Relaxed crystal structures

PrFeSi2 (Cmcm), relaxed in r2SCAN:
{"group": "Cmcm", "cell": {"a": 4.156, "b": 17.133, "c": 4.057}, "sites": [["Pr", "4c", 0, 0.1042, 0.25], ["Fe", "4c", 0, 0.7496, 0.25], ["Si", "4c", 0, 0.3172, 0.25], ["Si", "4c", 0, 0.4632, 0.25]]}

BaFe2Si2 (I4/mmm), relaxed in r2SCAN:
{"group": "I4/mmm", "cell": {"a": 4.184, "c": 11.596}, "sites": [["Ba", "2a", 0, 0, 0], ["Fe", "4d", 0, 0.5, 0.25], ["Si", "4e", 0, 0, 0.3341]]}
